Relaxed structures from a DFT study of the etch step (*Ge)2(*GeH)SiH + HCl(g) → (*Ge)(*GeH)SiHCl + *GeH (HCl breaking the Si-Ge back bond; Ge in place of three of the site's Si neighbours) on Si(100)-(2×1), with one H on each dimer atom

They can include metastable forms and reference structures, such as a clean host or a free molecule. Learned potentials proposed many of the starting structures, and made any amorphous part.

A slab (ClGe3H25Si53), relaxed in r2SCAN+rVV10 with the first 32 atoms held:
82
Lattice="10.8715 0 0 0 10.8715 0 0 0 25" pbc="T T F"
H 0.806 0.806 6.005
H 6.239 0.804 6
H 1.912 1.912 6.005
H 7.35 1.914 6
H 3.524 3.524 6.005
H 8.957 3.522 6
H 4.63 4.63 6.005
H 10.068 4.632 6
H 0.804 6.239 6
H 6.242 6.242 6.005
H 7.348 7.348 6.005
H 1.914 7.35 6
H 3.522 8.957 6
H 8.959 8.959 6.005
H 4.632 10.068 6
H 10.066 10.066 6.005
Si 0 0 6.928
Si 5.436 0 6.928
Si 2.718 2.718 6.928
Si 8.154 2.718 6.928
Si 0 5.436 6.928
Si 5.436 5.436 6.928
Si 2.718 8.154 6.928
Si 8.154 8.154 6.928
Si 4.077 1.359 8.287
Si 9.513 1.359 8.287
Si 1.359 4.077 8.287
Si 6.795 4.077 8.287
Si 4.077 6.795 8.287
Si 9.513 6.795 8.287
Si 1.359 9.513 8.287
Si 6.795 9.513 8.287
Si 8.13 0.023 9.644
Si 5.459 2.694 9.644
Si 10.85 2.743 9.643
Si 8.176 5.414 9.642
Si 2.696 5.456 9.646
Si 0.021 8.131 9.64
Si 5.414 8.175 9.643
Si 2.74 10.851 9.642
Si 1.36 1.363 10.92
Si 4.079 4.072 10.923
Si 6.797 6.795 10.921
Si 9.51 9.51 10.917
Si 6.795 1.359 11.087
Si 9.515 4.081 11.082
Si 1.354 6.794 11.079
Si 4.075 9.513 11.078
Si 10.868 0.002 12.227
Si 2.729 2.706 12.241
Si 5.448 5.425 12.23
Si 8.157 8.151 12.241
Si 8.16 2.723 12.482
Si 10.854 5.456 12.484
Si 2.698 8.166 12.468
Si 5.437 10.863 12.483
Si 9.579 1.274 13.719
Si 3.997 1.41 13.724
Si 6.743 4.166 13.719
Si 9.436 6.878 13.746
Si 6.876 9.439 13.726
Si 1.269 9.584 13.717
Ge 1.426 4.013 13.771
Ge 4.147 6.734 13.752
Si 2.219 0.472 14.946
Si 8.656 10.369 14.944
Si 0.502 2.151 14.95
Ge 4.961 3.198 14.986
Si 3.245 4.927 15.017
Si 7.652 5.946 14.959
Si 5.975 7.666 14.972
Si 10.361 8.672 14.955
H 2.594 0.09 16.339
H 8.003 5.549 16.35
H 8.276 10.758 16.334
H 0.117 2.485 16.365
H 5.376 2.788 16.406
H 2.901 5.302 16.415
H 5.601 8.045 16.366
H 10.748 8.326 16.352
H 0.079 4.203 16.98
Cl 0.009 5.44 17.337

A slab (ClGe3H25Si53), relaxed in r2SCAN+rVV10 with the first 32 atoms held:
82
Lattice="10.8715 0 0 0 10.8715 0 0 0 25" pbc="T T F"
H 0.806 0.806 6.005
H 6.239 0.804 6
H 1.912 1.912 6.005
H 7.35 1.914 6
H 3.524 3.524 6.005
H 8.957 3.522 6
H 4.63 4.63 6.005
H 10.068 4.632 6
H 0.804 6.239 6
H 6.242 6.242 6.005
H 7.348 7.348 6.005
H 1.914 7.35 6
H 3.522 8.957 6
H 8.959 8.959 6.005
H 4.632 10.068 6
H 10.066 10.066 6.005
Si 0 0 6.928
Si 5.436 0 6.928
Si 2.718 2.718 6.928
Si 8.154 2.718 6.928
Si 0 5.436 6.928
Si 5.436 5.436 6.928
Si 2.718 8.154 6.928
Si 8.154 8.154 6.928
Si 4.077 1.359 8.287
Si 9.513 1.359 8.287
Si 1.359 4.077 8.287
Si 6.795 4.077 8.287
Si 4.077 6.795 8.287
Si 9.513 6.795 8.287
Si 1.359 9.513 8.287
Si 6.795 9.513 8.287
Si 2.727 0.007 9.633
Si 8.127 0.024 9.643
Si 5.453 2.693 9.644
Si 2.695 5.452 9.646
Si 0.021 8.12 9.639
Si 5.418 8.17 9.637
Si 10.853 2.745 9.654
Si 8.192 5.406 9.651
Si 1.362 1.379 10.949
Si 4.064 4.061 10.931
Si 6.799 6.78 10.914
Si 9.506 9.502 10.903
Si 4.082 9.547 11.027
Si 6.79 1.365 11.086
Si 9.536 4.079 11.115
Si 1.359 6.789 11.083
Si 5.44 5.41 12.221
Si 8.156 8.139 12.228
Si 10.851 10.868 12.216
Si 2.74 2.716 12.298
Si 2.694 8.234 12.393
Si 8.141 2.727 12.493
Si 0.026 5.448 12.542
Si 5.439 10.848 12.469
Ge 4.183 6.853 13.626
Si 9.532 1.233 13.698
Si 4 1.359 13.739
Si 6.711 4.17 13.74
Si 9.427 6.868 13.74
Si 6.871 9.416 13.715
Si 1.254 9.577 13.698
Ge 1.422 3.953 13.888
H 3.246 5.922 14.4
Si 10.355 8.656 14.944
Si 8.636 10.34 14.939
Si 2.184 0.446 14.95
Si 0.415 2.078 14.965
Si 7.641 5.95 14.967
Si 5.96 7.669 14.978
Ge 5.065 3.048 15.065
Si 3.008 4.12 15.74
H 2.563 0.039 16.335
H 5.683 2.454 16.341
H 10.755 8.293 16.335
H 8.254 10.739 16.325
H 0.019 2.418 16.363
H 8.022 5.561 16.357
H 5.555 8.071 16.353
H 2.481 3.074 16.668
Cl 3.098 5.757 17.014

A slab (ClGe3H25Si53), relaxed in r2SCAN+rVV10 with the first 32 atoms held:
82
Lattice="10.8715 0 0 0 10.8715 0 0 0 27.5" pbc="T T F"
H 0.806 0.806 6.005
H 6.239 0.804 6
H 1.912 1.912 6.005
H 7.35 1.914 6
H 3.524 3.524 6.005
H 8.957 3.522 6
H 4.63 4.63 6.005
H 10.068 4.632 6
H 0.804 6.239 6
H 6.242 6.242 6.005
H 7.348 7.348 6.005
H 1.914 7.35 6
H 3.522 8.957 6
H 8.959 8.959 6.005
H 4.632 10.068 6
H 10.066 10.066 6.005
Si 0 0 6.928
Si 5.436 0 6.928
Si 2.718 2.718 6.928
Si 8.154 2.718 6.928
Si 0 5.436 6.928
Si 5.436 5.436 6.928
Si 2.718 8.154 6.928
Si 8.154 8.154 6.928
Si 4.077 1.359 8.287
Si 9.513 1.359 8.287
Si 1.359 4.077 8.287
Si 6.795 4.077 8.287
Si 4.077 6.795 8.287
Si 9.513 6.795 8.287
Si 1.359 9.513 8.287
Si 6.795 9.513 8.287
Si 8.129 0.024 9.644
Si 5.459 2.694 9.645
Si 10.85 2.743 9.643
Si 8.177 5.413 9.642
Si 2.697 5.455 9.646
Si 0.021 8.131 9.64
Si 5.413 8.175 9.643
Si 2.739 10.852 9.642
Si 1.361 1.364 10.921
Si 4.077 4.071 10.925
Si 6.796 6.794 10.918
Si 9.511 9.512 10.916
Si 6.796 1.361 11.088
Si 9.515 4.08 11.082
Si 1.353 6.792 11.078
Si 4.075 9.514 11.077
Si 10.867 0.005 12.227
Si 2.725 2.71 12.245
Si 5.449 5.424 12.23
Si 8.152 8.155 12.236
Si 8.163 2.721 12.485
Si 10.859 5.45 12.485
Si 2.7 8.164 12.465
Si 5.434 10.867 12.483
Si 9.59 1.281 13.725
Si 3.992 1.411 13.725
Si 6.743 4.165 13.72
Si 9.431 6.873 13.734
Si 6.872 9.441 13.723
Si 1.279 9.591 13.711
Ge 1.42 4.006 13.784
Ge 4.147 6.732 13.75
Si 10.353 8.682 14.92
Si 8.649 10.377 14.938
Si 2.213 0.48 14.95
Si 0.494 2.16 14.985
Ge 4.959 3.199 14.987
Si 3.241 4.928 15.018
Si 7.649 5.949 14.957
Si 5.973 7.668 14.969
H 2.601 0.077 16.335
H 8.007 5.56 16.349
H 10.741 8.339 16.331
H 8.283 10.746 16.338
H 0.109 2.492 16.386
H 5.375 2.789 16.407
H 2.91 5.312 16.417
H 5.6 8.048 16.363
H 10.785 6.642 16.958
Cl 0.004 5.418 17.354

A slab (ClGe3H25Si53), relaxed in r2SCAN+rVV10 with the first 32 atoms held:
82
Lattice="10.8715 0 0 0 10.8715 0 0 0 27.5" pbc="T T F"
H 0.806 0.806 6.005
H 6.239 0.804 6
H 1.912 1.912 6.005
H 7.35 1.914 6
H 3.524 3.524 6.005
H 8.957 3.522 6
H 4.63 4.63 6.005
H 10.068 4.632 6
H 0.804 6.239 6
H 6.242 6.242 6.005
H 7.348 7.348 6.005
H 1.914 7.35 6
H 3.522 8.957 6
H 8.959 8.959 6.005
H 4.632 10.068 6
H 10.066 10.066 6.005
Si 0 0 6.928
Si 5.436 0 6.928
Si 2.718 2.718 6.928
Si 8.154 2.718 6.928
Si 0 5.436 6.928
Si 5.436 5.436 6.928
Si 2.718 8.154 6.928
Si 8.154 8.154 6.928
Si 4.077 1.359 8.287
Si 9.513 1.359 8.287
Si 1.359 4.077 8.287
Si 6.795 4.077 8.287
Si 4.077 6.795 8.287
Si 9.513 6.795 8.287
Si 1.359 9.513 8.287
Si 6.795 9.513 8.287
Si 8.13 0.023 9.644
Si 5.459 2.694 9.644
Si 10.85 2.743 9.643
Si 8.176 5.414 9.642
Si 2.696 5.456 9.646
Si 0.021 8.131 9.64
Si 5.413 8.175 9.644
Si 2.74 10.851 9.642
Si 1.36 1.363 10.92
Si 4.079 4.072 10.923
Si 6.797 6.795 10.921
Si 9.51 9.51 10.917
Si 6.795 1.36 11.087
Si 9.515 4.081 11.082
Si 1.353 6.794 11.079
Si 4.075 9.513 11.079
Si 10.869 0.002 12.227
Si 2.729 2.706 12.241
Si 5.447 5.425 12.23
Si 8.156 8.151 12.241
Si 8.16 2.723 12.482
Si 10.854 5.456 12.485
Si 2.698 8.167 12.468
Si 5.437 10.863 12.483
Si 9.579 1.275 13.718
Si 3.997 1.41 13.724
Si 6.742 4.167 13.719
Si 9.436 6.879 13.747
Si 6.876 9.439 13.727
Si 1.269 9.584 13.717
Ge 1.426 4.013 13.771
Ge 4.147 6.734 13.751
Si 2.219 0.472 14.946
Si 8.656 10.37 14.943
Si 0.502 2.151 14.95
Ge 4.961 3.199 14.986
Si 3.244 4.927 15.016
Si 7.651 5.946 14.959
Si 5.975 7.666 14.971
Si 10.361 8.673 14.955
H 2.594 0.089 16.339
H 8.277 10.76 16.334
H 0.116 2.483 16.364
H 5.376 2.789 16.406
H 2.902 5.303 16.415
H 8 5.548 16.351
H 5.6 8.044 16.365
H 10.749 8.329 16.352
H 0.077 4.201 16.966
Cl 0.003 5.429 17.353

A slab (ClGe3H25Si53), relaxed in r2SCAN+rVV10 with the first 32 atoms held:
82
Lattice="10.8715 0 0 0 10.8715 0 0 0 27.5" pbc="T T F"
H 0.806 0.806 6.006
H 6.239 0.804 6
H 1.912 1.912 6.006
H 7.35 1.914 6
H 3.524 3.524 6.006
H 8.957 3.522 6
H 4.63 4.63 6.006
H 10.068 4.632 6
H 0.804 6.239 6
H 6.242 6.242 6.006
H 7.348 7.348 6.006
H 1.914 7.35 6
H 3.522 8.957 6
H 8.959 8.959 6.006
H 4.632 10.068 6
H 10.066 10.066 6.006
Si 0 0 6.928
Si 5.436 0 6.928
Si 2.718 2.718 6.928
Si 8.154 2.718 6.928
Si 0 5.436 6.928
Si 5.436 5.436 6.928
Si 2.718 8.154 6.928
Si 8.154 8.154 6.928
Si 4.077 1.359 8.287
Si 9.513 1.359 8.287
Si 1.359 4.077 8.287
Si 6.795 4.077 8.287
Si 4.077 6.795 8.287
Si 9.513 6.795 8.287
Si 1.359 9.513 8.287
Si 6.795 9.513 8.287
Si 2.728 0.007 9.633
Si 8.126 0.025 9.643
Si 5.452 2.693 9.646
Si 2.695 5.453 9.647
Si 0.021 8.121 9.639
Si 5.418 8.17 9.637
Si 10.853 2.744 9.654
Si 8.193 5.406 9.651
Si 1.363 1.38 10.948
Si 4.063 4.061 10.931
Si 6.799 6.78 10.914
Si 9.506 9.502 10.903
Si 4.081 9.548 11.026
Si 6.791 1.365 11.087
Si 9.538 4.08 11.117
Si 1.359 6.788 11.084
Si 5.438 5.411 12.22
Si 8.156 8.139 12.228
Si 10.851 10.867 12.215
Si 2.739 2.714 12.3
Si 2.695 8.234 12.392
Si 8.142 2.727 12.493
Si 0.027 5.448 12.545
Si 5.438 10.847 12.47
Ge 4.18 6.851 13.625
Si 9.532 1.233 13.698
Si 3.998 1.359 13.74
Si 6.711 4.17 13.74
Si 9.426 6.869 13.74
Si 6.869 9.414 13.714
Si 1.253 9.575 13.696
Ge 1.421 3.95 13.89
H 3.236 5.923 14.39
Si 2.183 0.442 14.949
Si 10.355 8.655 14.944
Si 8.636 10.338 14.937
Si 0.414 2.074 14.967
Si 7.64 5.95 14.967
Si 5.958 7.667 14.977
Ge 5.064 3.047 15.063
Si 3.007 4.116 15.741
H 2.562 0.034 16.333
H 5.686 2.451 16.337
H 10.753 8.288 16.335
H 8.257 10.737 16.324
H 0.02 2.414 16.365
H 8.022 5.559 16.356
H 5.554 8.068 16.353
H 2.482 3.072 16.672
Cl 3.097 5.755 17.014
